Relaxed point defects in La12Sn5S28 (P1)

Each is one defect in a periodic cell, named by the atoms that it adds and removes. Nearby atoms may have rearranged, and its site needn't be the most stable one. Unless it was free, the lattice is the bulk crystal's, which may come from another functional.

La in place of one S atom (La25S55Sn10, charge +1), loosely relaxed in r2SCAN+rVV10:
90
Lattice="-5.1417 -10.769 0.0544 -5.1428 3.9712 10.021 -10.2839 6.7956 -10.0775" pbc="T T T"
S -12.512 1.477 -9.608
La -12.374 -0.867 -7.79
S -10.913 4.488 -7.59
S -14.516 -2.909 -7.274
Sn -12.748 2.556 -7.159
Sn -12.781 -4.563 -7.12
S -14.71 0.47 -6.576
S -10.382 0.78 -6.455
S -7.593 4.811 -5.278
La -10.213 3.363 -4.951
La -15.451 -1.494 -4.682
S -12.491 -1.994 -4.583
S -10.952 6.452 -4.644
S -13.045 3.781 -4.505
La -9.662 -0.956 -4.341
S -7.936 1.538 -4.295
S -9.643 -3.911 -4.156
Sn -12.77 6.929 -3.134
Sn -7.538 -3.741 -2.919
S -4.638 0.745 -2.925
La -12.303 -4.462 -2.67
S -10.715 -6.8 -2.561
S -17.62 -1.475 -2.645
S -7.381 -1.371 -2.608
S -15.889 4.127 -2.558
S -14.919 0.73 -2.53
S -10.855 1.1 -2.489
S -9.361 4.35 -2.28
Sn -7.579 2.709 -2.23
La -12.742 -0.895 -2.131
La -13.196 2.996 -1.837
La -8.039 -8.156 -1.657
S -4.427 -2.924 -1.72
S -14.578 -2.912 -1.502
S -10.656 -2.471 -1.194
S -7.678 -5.18 -1.07
S -12.67 5.748 -1.086
La -5.249 -0.614 -0.401
La -16.064 -0.811 -0.2
S -17.943 1.475 -0.211
S -7.41 1.48 -0.232
La -5.162 -10.737 0.086
La -9.783 -0.028 0.106
La -5.089 -4.871 0.336
S -5.816 -7.699 0.429
S -12.403 -5.428 0.372
S -11.27 2.744 0.383
La -10.129 5.62 0.42
S -2.744 0.326 0.491
S -14.822 3.322 0.573
La -14.93 6.436 0.678
S -9.575 -7.297 0.754
S -7.715 -1.906 0.795
S -13.239 8.939 0.817
La -9.694 -4.324 0.931
Sn -7.527 -7.188 2.02
Sn -12.913 3.531 2.015
S -15.03 -2.613 2.083
S -4.49 -2.695 2.245
La -7.04 3.014 2.317
S -12.457 5.874 2.282
S -7.274 -4.82 2.423
S -5.502 0.569 2.4
S -10.915 -2.165 2.489
S -15.86 0.642 2.484
S -9.266 1.012 2.696
Sn -12.718 -4.242 2.877
Sn -7.519 -0.638 2.854
S -9.497 4.373 3.22
La -2.835 -0.544 3.276
La -13.303 -0.823 3.619
S -10.583 -5.736 3.696
S -12.66 2.085 3.871
S -7.717 -8.449 4.006
La -10.595 6.611 4.688
La -5.471 -3.935 4.775
S -7.615 -1.912 4.818
La -10.181 -3.36 5.324
S -7.27 2.016 5.272
S -13.088 -3.129 5.521
S -11.036 -0.369 5.45
La -10.04 2.434 5.451
S -4.485 0.062 5.642
S -7.821 -5.231 5.854
La -4.737 3.1 5.947
La -7.18 -0.135 7.25
S -10.818 -5.515 7.517
S -9.254 -2.269 7.818
Sn -7.585 -4 7.914
S -5.395 1.512 8.651

La in place of one S atom (La25S55Sn10, charge +3), loosely relaxed in r2SCAN+rVV10:
90
Lattice="-5.1417 -10.769 0.0544 -5.1428 3.9712 10.021 -10.2839 6.7956 -10.0775" pbc="T T T"
La -10.314 6.787 -10.013
S -12.497 1.484 -9.596
La -12.32 -0.888 -7.816
S -10.869 4.551 -7.637
S -14.473 -2.901 -7.305
Sn -12.778 -4.585 -7.161
Sn -12.726 2.568 -7.179
S -14.655 0.507 -6.655
S -10.328 0.754 -6.492
S -7.603 4.82 -5.295
La -10.243 3.385 -4.985
La -15.455 -1.462 -4.754
S -10.912 6.476 -4.654
S -12.484 -1.986 -4.616
S -13.051 3.843 -4.518
La -9.658 -0.954 -4.343
S -7.989 1.56 -4.259
S -9.643 -3.93 -4.159
Sn -12.75 6.923 -3.16
Sn -7.56 -3.73 -2.883
S -4.7 0.755 -2.916
La -12.343 -4.397 -2.759
S -17.605 -1.472 -2.689
S -14.915 0.768 -2.663
S -7.404 -1.363 -2.575
S -15.889 4.12 -2.564
S -10.724 -6.72 -2.487
S -10.869 1.144 -2.524
S -9.34 4.4 -2.26
La -12.74 -0.858 -2.167
Sn -7.577 2.75 -2.217
La -13.171 3.029 -1.861
S -4.43 -2.929 -1.74
La -8.062 -8.223 -1.604
S -14.556 -2.854 -1.426
S -10.681 -2.45 -1.195
S -7.666 -5.231 -1.086
S -12.68 5.763 -1.099
La -16.088 -0.671 -0.351
La -5.273 -0.656 -0.376
S -17.991 1.493 -0.233
S -7.369 1.51 -0.228
La -9.743 0.045 0.006
S -5.836 -7.726 0.432
La -5.084 -4.908 0.355
S -11.263 2.777 0.409
La -10.174 5.626 0.409
S -2.768 0.322 0.471
S -14.819 3.287 0.535
S -12.455 -5.338 0.613
La -14.917 6.45 0.674
S -9.604 -7.303 0.779
S -7.786 -1.904 0.816
S -13.106 8.877 0.789
La -9.688 -4.347 0.894
Sn -7.537 -7.19 2.016
Sn -12.96 3.537 2.029
S -4.474 -2.715 2.232
S -14.743 -2.84 2.288
La -7.029 2.951 2.345
S -12.439 5.869 2.298
S -7.302 -4.823 2.431
S -15.814 0.545 2.421
S -5.518 0.523 2.4
S -11.073 -2.381 2.572
S -9.346 0.966 2.682
Sn -7.556 -0.641 2.87
Sn -12.738 -4.302 2.97
La -2.838 -0.547 3.279
S -9.321 4.532 3.266
La -13.269 -0.748 3.633
S -10.7 -5.69 3.693
S -12.608 2.134 3.907
S -7.755 -8.44 4.002
La -5.468 -3.938 4.774
S -7.63 -1.923 4.825
La -10.675 6.614 4.774
S -7.271 1.986 5.249
La -10.17 -3.373 5.375
S -13.099 -3.277 5.354
S -11.063 -0.397 5.487
La -10.016 2.396 5.53
S -4.482 0.071 5.641
S -7.846 -5.239 5.833
La -4.752 3.082 5.998
La -7.166 -0.155 7.26
S -10.835 -5.515 7.532
S -9.25 -2.261 7.836
Sn -7.59 -3.996 7.886
S -5.378 1.521 8.634

La in place of one S atom (La25S55Sn10, charge +5), relaxed in r2SCAN+rVV10:
90
Lattice="-5.1417 -10.769 0.0544 -5.1428 3.9712 10.021 -10.2839 6.7956 -10.0775" pbc="T T T"
S -12.549 1.54 -9.477
La -12.388 -0.926 -7.85
S -10.981 4.35 -7.529
S -14.555 -2.921 -7.262
Sn -12.751 2.546 -7.153
Sn -12.81 -4.553 -7.099
S -14.462 0.661 -6.601
S -10.7 1.041 -6.473
S -7.574 4.83 -5.262
La -10.157 3.432 -4.811
S -13.049 3.586 -4.771
La -15.395 -1.478 -4.62
S -10.947 6.451 -4.579
S -12.525 -1.903 -4.444
La -9.749 -0.918 -4.342
S -7.942 1.553 -4.291
S -9.657 -3.903 -4.207
Sn -12.777 6.97 -3.088
Sn -7.607 -3.685 -2.904
S -4.659 0.772 -2.943
La -12.316 -4.363 -2.732
S -10.891 1.167 -2.692
S -17.629 -1.446 -2.641
S -7.469 -1.315 -2.561
S -14.956 0.734 -2.614
S -15.925 4.149 -2.562
S -10.668 -6.701 -2.535
Sn -7.482 2.74 -2.245
S -9.285 4.365 -2.145
La -12.717 -0.763 -1.903
La -13.313 2.986 -1.936
S -4.438 -2.895 -1.774
La -8.035 -8.187 -1.629
S -14.57 -2.839 -1.449
S -10.656 -2.476 -1.21
S -7.679 -5.211 -1.119
S -12.645 5.671 -1.1
La -5.203 -0.611 -0.407
La -16.102 -0.706 -0.268
S -17.99 1.472 -0.246
S -7.258 1.538 -0.241
La -9.551 -0.05 -0.112
La -5.159 -10.754 0.055
La -5.142 -4.841 0.319
S -11.696 2.007 0.269
La -10.108 5.757 0.404
S -5.77 -7.687 0.454
S -2.72 0.363 0.504
S -12.417 -5.301 0.595
S -14.917 3.357 0.563
La -14.899 6.4 0.691
S -9.582 -7.303 0.758
S -7.641 -1.967 0.843
La -9.65 -4.345 0.908
S -13.172 8.876 0.872
Sn -12.926 3.324 1.888
Sn -7.53 -7.242 1.999
S -14.745 -2.78 2.25
S -12.422 5.653 2.233
S -4.394 -2.74 2.262
La -6.987 2.97 2.328
S -7.272 -4.872 2.44
S -5.464 0.526 2.404
S -15.864 0.589 2.461
S -11.041 -2.362 2.561
S -9.31 0.974 2.581
Sn -7.519 -0.608 2.858
Sn -12.694 -4.276 2.951
S -9.297 4.555 3.194
La -2.795 -0.513 3.302
La -13.217 -0.682 3.585
S -10.669 -5.674 3.69
S -7.671 -8.417 4.04
S -12.692 2.214 3.955
La -5.569 -3.892 4.739
La -10.643 6.625 4.734
S -7.665 -1.867 4.825
S -7.275 2.008 5.22
S -13.092 -3.244 5.304
La -10.175 -3.335 5.369
S -11.075 -0.353 5.49
La -10.028 2.424 5.499
S -4.458 0.003 5.651
S -7.864 -5.237 5.829
La -4.752 3.083 5.962
La -7.179 -0.1 7.224
S -10.822 -5.514 7.517
Sn -7.615 -4.003 7.879
S -9.226 -2.228 7.855
S -5.356 1.492 8.649

La in place of one S atom (La25S55Sn10, charge -1), loosely relaxed in r2SCAN+rVV10:
90
Lattice="-5.1417 -10.769 0.0544 -5.1428 3.9712 10.021 -10.2839 6.7956 -10.0775" pbc="T T T"
La -10.274 6.743 -10.032
S -12.496 1.419 -9.66
La -12.357 -0.93 -7.699
S -10.885 4.44 -7.552
S -14.512 -3.048 -7.327
Sn -12.758 -4.708 -7.181
Sn -12.647 2.448 -7.1
S -14.686 0.412 -6.6
S -10.013 0.802 -5.992
S -7.59 4.594 -5.309
La -7.226 0.857 -5.226
S -12.605 -2.201 -4.77
La -10.332 3.437 -4.66
S -11.013 6.41 -4.677
S -9.574 -4.189 -4.498
La -15.325 -1.521 -4.512
S -13.098 3.609 -4.513
La -10.175 -1.237 -4.029
Sn -7.556 -3.929 -3.167
Sn -12.773 6.934 -3.107
S -4.911 0.942 -3.031
S -7.412 -1.427 -2.895
La -12.487 -4.258 -2.775
S -14.98 0.745 -2.823
S -17.635 -1.489 -2.608
S -10.728 1.168 -2.619
S -15.884 4.079 -2.557
Sn -7.562 2.709 -2.441
S -10.736 -6.506 -2.186
S -9.305 4.49 -2.19
La -13.174 2.573 -1.791
S -4.362 -2.827 -1.717
S -14.674 -2.878 -1.613
La -7.983 -8.172 -1.479
S -10.652 -2.517 -1.426
S -12.779 5.533 -1.212
S -7.573 -5.077 -1.098
La -5.452 -0.503 -0.492
La -15.684 -0.594 -0.332
S -7.604 1.551 -0.306
S -17.929 1.47 -0.187
La -10.151 0.022 -0.067
La -5.039 -4.867 0.338
S -10.923 3.038 0.273
La -10.246 5.931 0.296
S -2.801 0.219 0.417
S -12.985 0.362 0.413
S -5.837 -7.703 0.5
S -14.887 3.388 0.587
La -14.924 6.455 0.613
S -12.578 -5.359 0.737
La -9.784 -4.372 0.665
S -7.845 -1.89 0.654
S -12.999 8.861 0.697
S -9.594 -7.345 0.819
Sn -12.791 3.3 1.705
Sn -7.549 -7.146 2.1
S -14.87 -2.584 2.219
S -12.532 5.75 2.151
S -5.581 0.479 2.322
La -7.136 2.935 2.287
S -7.356 -4.773 2.379
S -4.371 -2.86 2.357
S -10.875 -2.44 2.493
S -15.905 0.603 2.456
Sn -7.637 -0.709 2.74
S -9.379 0.968 2.654
Sn -12.751 -4.313 3.055
La -13.03 -0.568 3.063
La -2.836 -0.572 3.238
S -9.765 4.509 3.594
S -10.651 -5.923 3.768
S -12.683 2.226 3.856
S -7.634 -8.476 4.039
S -7.554 -1.945 4.746
La -5.474 -4.101 4.858
La -15.126 -3.361 5.124
La -10.055 -3.468 5.237
S -7.192 1.895 5.2
S -10.938 -0.364 5.282
La -9.844 2.288 5.518
S -4.466 0.015 5.623
S -7.879 -5.279 5.903
S -12.676 -2.997 6.041
La -4.695 3.056 5.954
La -7.158 -0.233 7.239
S -10.83 -5.63 7.6
S -9.29 -2.292 7.782
Sn -7.592 -4.001 7.949
S -5.416 1.465 8.622

La in place of one S atom (La25S55Sn10, charge -3), loosely relaxed in r2SCAN+rVV10:
90
Lattice="-5.1417 -10.769 0.0544 -5.1428 3.9712 10.021 -10.2839 6.7956 -10.0775" pbc="T T T"
La -15.343 -3.982 -9.874
S -12.467 1.503 -9.665
La -12.296 -0.949 -7.773
S -10.873 4.562 -7.573
S -14.498 -2.833 -7.379
Sn -12.669 2.508 -7.136
Sn -12.677 -4.628 -6.885
S -14.632 0.542 -6.663
S -10.097 0.775 -6.078
La -7.283 0.912 -5.181
S -7.621 3.709 -5.204
S -12.609 -2.162 -4.765
La -10.392 3.413 -4.717
S -10.981 6.437 -4.718
La -15.306 -1.48 -4.613
S -9.64 -4.229 -4.546
S -13.169 3.678 -4.526
La -10.168 -1.255 -4.104
Sn -7.629 -3.948 -3.183
Sn -12.727 6.977 -3.132
S -4.895 0.91 -2.96
La -12.51 -4.326 -2.875
S -7.465 -1.441 -2.879
S -14.985 0.769 -2.879
S -17.599 -1.45 -2.665
S -10.74 1.138 -2.666
S -15.909 4.108 -2.59
Sn -7.58 2.588 -2.39
S -10.764 -6.54 -2.176
S -9.316 4.45 -2.214
La -13.189 2.583 -1.82
S -4.39 -2.812 -1.694
S -14.644 -2.884 -1.646
La -8.02 -8.177 -1.46
S -10.696 -2.567 -1.477
S -12.786 5.563 -1.255
S -7.59 -5.055 -1.09
La -5.449 -0.49 -0.417
La -15.727 -0.595 -0.324
S -17.91 1.491 -0.24
La -10.146 0.014 -0.103
S -7.618 1.541 -0.142
La -10.264 5.93 0.232
S -12.964 0.353 0.323
S -10.924 3.023 0.254
La -5.041 -4.849 0.351
S -2.799 0.243 0.447
S -5.882 -7.646 0.476
S -14.866 3.488 0.483
La -9.827 -4.377 0.628
La -14.841 6.585 0.64
S -7.867 -1.895 0.674
S -9.637 -7.337 0.839
S -12.608 -5.369 0.755
S -12.984 8.968 0.761
Sn -12.812 3.304 1.672
Sn -7.584 -7.122 2.089
S -12.5 5.706 2.104
S -14.871 -2.57 2.18
S -4.412 -2.783 2.317
S -15.761 0.763 2.331
S -7.392 -4.748 2.365
S -5.612 0.506 2.39
La -7.214 2.951 2.365
S -10.903 -2.424 2.456
Sn -7.679 -0.686 2.746
S -9.449 0.956 2.688
Sn -12.771 -4.258 3.026
La -13.083 -0.497 2.99
La -2.847 -0.534 3.244
S -9.757 4.519 3.655
S -10.68 -5.905 3.792
S -12.704 2.238 3.834
S -7.662 -8.428 4.041
La -5.504 -4.053 4.83
S -7.59 -1.904 4.763
La -15.094 -3.353 5.086
La -10.091 -3.446 5.233
S -11.002 -0.349 5.27
S -7.237 1.929 5.253
S -4.455 0.067 5.637
La -9.913 2.308 5.551
S -7.903 -5.252 5.873
La -4.72 3.094 5.995
S -12.657 -2.993 6.105
La -7.155 -0.184 7.279
S -10.812 -5.601 7.649
S -9.299 -2.25 7.779
Sn -7.614 -3.969 7.911
S -5.413 1.534 8.623

La in place of one S atom (La25S55Sn10, charge +2, atomic moments summing to 0.7 μB), relaxed in r2SCAN+rVV10:
90
Lattice="-5.1417 -10.769 0.0544 -5.1428 3.9712 10.021 -10.2839 6.7956 -10.0775" pbc="T T T"
La -10.309 6.798 -10.028
S -12.507 1.48 -9.591
La -12.337 -0.888 -7.806
S -10.883 4.536 -7.629
S -14.49 -2.902 -7.295
Sn -12.734 2.564 -7.171
Sn -12.78 -4.575 -7.141
S -14.66 0.497 -6.618
S -10.352 0.759 -6.478
S -7.605 4.82 -5.284
La -10.238 3.378 -4.983
La -15.448 -1.478 -4.722
S -10.929 6.466 -4.654
S -12.484 -1.993 -4.602
S -13.05 3.826 -4.504
La -9.657 -0.955 -4.34
S -7.976 1.551 -4.276
S -9.644 -3.919 -4.149
Sn -12.76 6.925 -3.152
Sn -7.547 -3.732 -2.895
S -4.674 0.753 -2.917
La -12.326 -4.43 -2.706
S -17.607 -1.474 -2.669
S -7.391 -1.365 -2.587
S -14.92 0.754 -2.608
S -15.889 4.127 -2.555
S -10.728 -6.762 -2.519
S -10.862 1.123 -2.499
S -9.363 4.378 -2.277
La -12.744 -0.873 -2.158
Sn -7.592 2.732 -2.222
La -13.18 3.013 -1.846
S -4.427 -2.925 -1.725
La -8.047 -8.19 -1.634
S -14.566 -2.878 -1.46
S -10.68 -2.457 -1.189
S -7.675 -5.206 -1.076
S -12.678 5.757 -1.095
La -5.265 -0.633 -0.388
La -16.067 -0.733 -0.288
S -17.965 1.478 -0.228
S -7.398 1.497 -0.229
La -9.772 0.009 0.064
La -5.087 -4.893 0.347
S -5.826 -7.716 0.431
S -11.272 2.762 0.406
La -10.159 5.614 0.414
S -12.436 -5.384 0.478
S -2.756 0.323 0.477
S -14.824 3.301 0.55
La -14.925 6.445 0.67
S -9.592 -7.303 0.759
S -7.754 -1.905 0.81
S -13.153 8.901 0.802
La -9.695 -4.338 0.918
Sn -7.538 -7.192 2.013
Sn -12.949 3.54 2.028
S -14.856 -2.749 2.209
S -4.479 -2.711 2.243
La -7.035 2.988 2.334
S -12.456 5.877 2.288
S -7.283 -4.826 2.427
S -5.51 0.547 2.399
S -15.832 0.582 2.446
S -10.997 -2.268 2.533
S -9.307 0.988 2.696
Sn -12.733 -4.273 2.922
Sn -7.536 -0.638 2.866
S -9.413 4.459 3.242
La -2.837 -0.546 3.275
La -13.284 -0.778 3.633
S -10.613 -5.736 3.697
S -12.632 2.116 3.893
S -7.725 -8.446 4.001
La -10.649 6.614 4.737
La -5.465 -3.94 4.782
S -7.62 -1.922 4.822
La -10.176 -3.375 5.343
S -7.271 2.001 5.262
S -13.103 -3.203 5.426
S -11.048 -0.382 5.475
La -10.026 2.421 5.491
S -4.484 0.071 5.638
S -7.83 -5.235 5.843
La -4.739 3.094 5.964
La -7.174 -0.143 7.253
S -10.826 -5.519 7.525
S -9.252 -2.266 7.825
Sn -7.587 -3.997 7.899
S -5.382 1.511 8.641

La in place of one S atom (La25S55Sn10, charge +4, atomic moments summing to 0.7 μB), loosely relaxed in r2SCAN+rVV10:
90
Lattice="-5.1417 -10.769 0.0544 -5.1428 3.9712 10.021 -10.2839 6.7956 -10.0775" pbc="T T T"
S -12.511 1.475 -9.54
La -12.338 -0.93 -7.815
S -10.928 4.431 -7.574
S -14.519 -2.932 -7.3
Sn -12.785 -4.581 -7.152
Sn -12.749 2.555 -7.177
S -14.562 0.566 -6.625
S -10.574 0.928 -6.438
S -7.57 4.834 -5.285
La -10.171 3.432 -4.892
La -15.446 -1.475 -4.729
S -12.49 -1.976 -4.615
S -13.032 3.668 -4.646
S -10.948 6.465 -4.629
La -9.684 -0.922 -4.347
S -7.972 1.555 -4.257
S -9.639 -3.901 -4.17
Sn -12.773 6.965 -3.131
Sn -7.56 -3.715 -2.884
S -4.687 0.759 -2.921
La -12.311 -4.392 -2.748
S -17.619 -1.444 -2.685
S -7.426 -1.345 -2.577
S -14.931 0.76 -2.629
S -10.699 -6.72 -2.499
S -10.872 1.148 -2.524
S -15.884 4.134 -2.547
La -12.746 -0.858 -2.15
Sn -7.542 2.744 -2.211
S -9.296 4.408 -2.225
La -13.199 3.007 -1.876
S -4.443 -2.926 -1.746
La -8.055 -8.214 -1.613
S -14.577 -2.856 -1.46
S -10.682 -2.451 -1.195
S -7.674 -5.227 -1.094
S -12.678 5.73 -1.116
La -5.257 -0.642 -0.384
La -16.096 -0.7 -0.323
S -17.982 1.481 -0.238
S -7.349 1.507 -0.225
La -9.705 0.009 -0.011
La -0.027 0.003 0.018
La -5.106 -4.895 0.345
S -11.202 2.777 0.34
S -5.817 -7.718 0.445
La -10.167 5.655 0.405
S -2.752 0.327 0.482
S -12.45 -5.325 0.607
S -14.794 3.288 0.587
La -14.914 6.417 0.676
S -9.613 -7.308 0.764
S -7.75 -1.924 0.819
S -13.152 8.876 0.808
La -9.678 -4.347 0.902
Sn -7.555 -7.216 2.001
Sn -12.843 3.5 1.96
S -4.47 -2.721 2.241
S -14.744 -2.821 2.272
La -7.034 2.956 2.338
S -12.465 5.842 2.311
S -7.294 -4.852 2.435
S -15.825 0.545 2.425
S -5.511 0.526 2.404
S -11.065 -2.373 2.568
S -9.349 0.962 2.663
Sn -7.552 -0.636 2.864
Sn -12.729 -4.29 2.959
La -2.833 -0.541 3.28
S -9.323 4.541 3.251
La -13.26 -0.735 3.625
S -10.698 -5.686 3.689
S -12.646 2.173 3.903
S -7.733 -8.438 4.009
La -5.509 -3.925 4.767
S -7.644 -1.908 4.826
La -10.663 6.617 4.765
S -7.281 1.989 5.238
S -13.097 -3.265 5.339
La -10.169 -3.364 5.376
S -11.064 -0.383 5.485
La -10.027 2.405 5.519
S -4.476 0.024 5.639
S -7.849 -5.241 5.836
La -4.765 3.078 5.973
La -7.176 -0.139 7.242
S -10.833 -5.518 7.519
S -9.233 -2.258 7.847
Sn -7.582 -3.999 7.887
S -5.372 1.503 8.632

La in place of one S atom (La25S55Sn10, charge -2, atomic moments summing to 0.7 μB), loosely relaxed in r2SCAN+rVV10:
90
Lattice="-5.1417 -10.769 0.0544 -5.1428 3.9712 10.021 -10.2839 6.7956 -10.0775" pbc="T T T"
La -10.248 6.762 -9.989
S -12.497 1.45 -9.652
La -12.341 -0.962 -7.75
S -10.874 4.503 -7.576
S -14.526 -2.948 -7.367
Sn -12.748 -4.722 -7.07
Sn -12.655 2.477 -7.113
S -14.636 0.472 -6.605
S -10.068 0.803 -6.033
La -7.298 1.015 -5.266
S -7.575 4.118 -5.23
S -12.59 -2.257 -4.79
La -10.376 3.436 -4.664
S -11.005 6.417 -4.702
La -15.295 -1.518 -4.557
S -9.593 -4.208 -4.514
S -13.145 3.654 -4.515
La -10.167 -1.249 -4.071
Sn -7.579 -3.928 -3.165
Sn -12.767 6.957 -3.133
S -4.91 0.947 -2.997
S -7.449 -1.425 -2.876
S -14.988 0.759 -2.857
La -12.489 -4.313 -2.805
S -17.619 -1.47 -2.652
S -10.76 1.154 -2.649
S -15.911 4.109 -2.574
Sn -7.568 2.656 -2.417
S -9.314 4.471 -2.179
S -10.74 -6.526 -2.148
La -13.197 2.586 -1.803
S -4.388 -2.809 -1.706
S -14.653 -2.872 -1.636
La -7.996 -8.17 -1.45
S -10.677 -2.54 -1.449
S -12.787 5.551 -1.247
S -7.584 -5.055 -1.081
La -5.466 -0.489 -0.46
La -15.705 -0.587 -0.34
S -17.928 1.477 -0.225
S -7.621 1.557 -0.228
La -10.156 0.023 -0.096
La -5.044 -4.846 0.346
S -10.932 3.05 0.263
La -10.261 5.951 0.264
S -2.809 0.232 0.427
S -12.98 0.379 0.37
S -5.853 -7.668 0.501
S -14.891 3.434 0.538
La -14.911 6.521 0.585
La -9.805 -4.367 0.655
S -7.864 -1.886 0.665
S -12.994 8.903 0.679
S -9.613 -7.336 0.839
S -12.598 -5.347 0.75
Sn -12.811 3.311 1.687
Sn -7.567 -7.132 2.104
S -12.549 5.755 2.077
S -14.855 -2.567 2.211
S -4.394 -2.821 2.342
La -7.18 2.955 2.323
S -7.368 -4.758 2.38
S -5.608 0.503 2.351
S -15.841 0.665 2.388
S -10.896 -2.409 2.466
Sn -7.674 -0.68 2.739
S -9.432 0.978 2.657
Sn -12.762 -4.255 3.033
La -13.059 -0.493 3.032
La -2.842 -0.55 3.233
S -9.792 4.56 3.609
S -10.661 -5.911 3.771
S -12.708 2.289 3.869
S -7.636 -8.45 4.048
S -7.579 -1.92 4.743
La -5.494 -4.077 4.845
La -15.063 -3.361 5.138
La -10.08 -3.452 5.219
S -7.242 1.936 5.214
S -10.962 -0.331 5.274
La -9.916 2.345 5.523
S -4.475 0.049 5.613
S -7.899 -5.255 5.89
La -4.718 3.082 5.964
S -12.636 -2.969 6.113
La -7.187 -0.195 7.226
S -10.824 -5.618 7.627
S -9.309 -2.261 7.774
Sn -7.617 -3.971 7.929
S -5.44 1.505 8.597

La in place of one Sn atom (La25S56Sn9, charge -1), loosely relaxed in r2SCAN+rVV10:
90
Lattice="-5.1417 -10.769 0.0544 -5.1428 3.9712 10.021 -10.2839 6.7956 -10.0775" pbc="T T T"
S -12.508 1.472 -9.4
La -12.318 -1.03 -7.735
S -10.997 4.297 -7.516
S -14.576 -3.024 -7.342
Sn -12.785 -4.641 -7.221
Sn -12.732 2.462 -7.056
S -14.494 0.575 -6.644
S -10.715 0.992 -6.364
S -7.623 4.859 -5.291
S -12.444 -2.019 -4.762
La -10.163 3.39 -4.762
S -13.04 3.477 -4.68
S -11.028 6.393 -4.677
La -15.2 -1.564 -4.493
S -9.605 -3.977 -4.402
S -7.933 1.553 -4.223
La -9.88 -0.951 -4.081
Sn -7.598 -3.824 -3.086
Sn -12.778 6.963 -3.114
S -4.696 0.777 -2.904
La -12.32 -4.169 -2.781
S -15.019 0.762 -2.845
S -17.626 -1.464 -2.663
S -7.32 -1.475 -2.694
S -10.736 -6.683 -2.514
S -10.848 1.189 -2.542
S -15.842 4.142 -2.519
S -9.284 4.494 -2.275
Sn -7.581 2.794 -2.16
La -8.03 -8.18 -1.685
S -14.657 -2.913 -1.699
S -4.351 -2.909 -1.672
La -13.19 2.528 -1.684
S -10.519 -2.499 -1.413
S -7.578 -5.232 -1.188
S -12.756 5.513 -1.247
La -5.339 -0.583 -0.46
La -15.667 -0.659 -0.359
S -7.612 1.408 -0.269
S -17.875 1.437 -0.247
La -10.266 -0.054 0.024
La -10.222 5.853 0.24
La -5.08 -4.882 0.34
S -5.827 -7.713 0.426
S -12.445 -5.413 0.402
S -13.052 0.263 0.449
S -10.99 3.027 0.373
S -2.731 0.257 0.456
La -14.861 6.419 0.644
S -9.612 -7.353 0.7
La -9.667 -4.325 0.677
S -7.771 -1.911 0.695
S -14.775 3.42 0.687
S -13.087 8.912 0.683
Sn -12.72 3.555 1.943
Sn -7.586 -7.231 1.988
S -14.906 -2.678 2.203
S -4.395 -2.824 2.347
La -7.113 2.908 2.257
S -12.481 5.928 2.294
S -7.308 -4.86 2.369
S -5.56 0.471 2.366
S -15.884 0.556 2.404
S -10.81 -2.279 2.465
S -9.353 0.978 2.657
Sn -7.64 -0.709 2.765
La -12.723 -4.287 2.947
La -13.141 -0.514 3.23
La -2.817 -0.526 3.244
S -9.481 4.444 3.354
S -10.551 -5.901 3.715
S -7.552 -8.432 4.018
S -12.764 2.338 3.962
S -7.589 -1.945 4.772
La -10.681 6.712 4.788
La -5.504 -4.051 4.856
S -7.287 1.985 5.226
La -10.136 -3.379 5.355
S -10.994 -0.388 5.363
La -10.073 2.434 5.45
S -13.035 -3.213 5.529
S -4.465 0.007 5.601
S -7.903 -5.226 5.861
La -4.709 3.052 5.878
La -7.179 -0.134 7.161
S -10.82 -5.568 7.498
Sn -7.512 -4.01 7.913
S -9.189 -2.272 7.853
S -5.406 1.464 8.629
La -10.249 -6.787 10.026
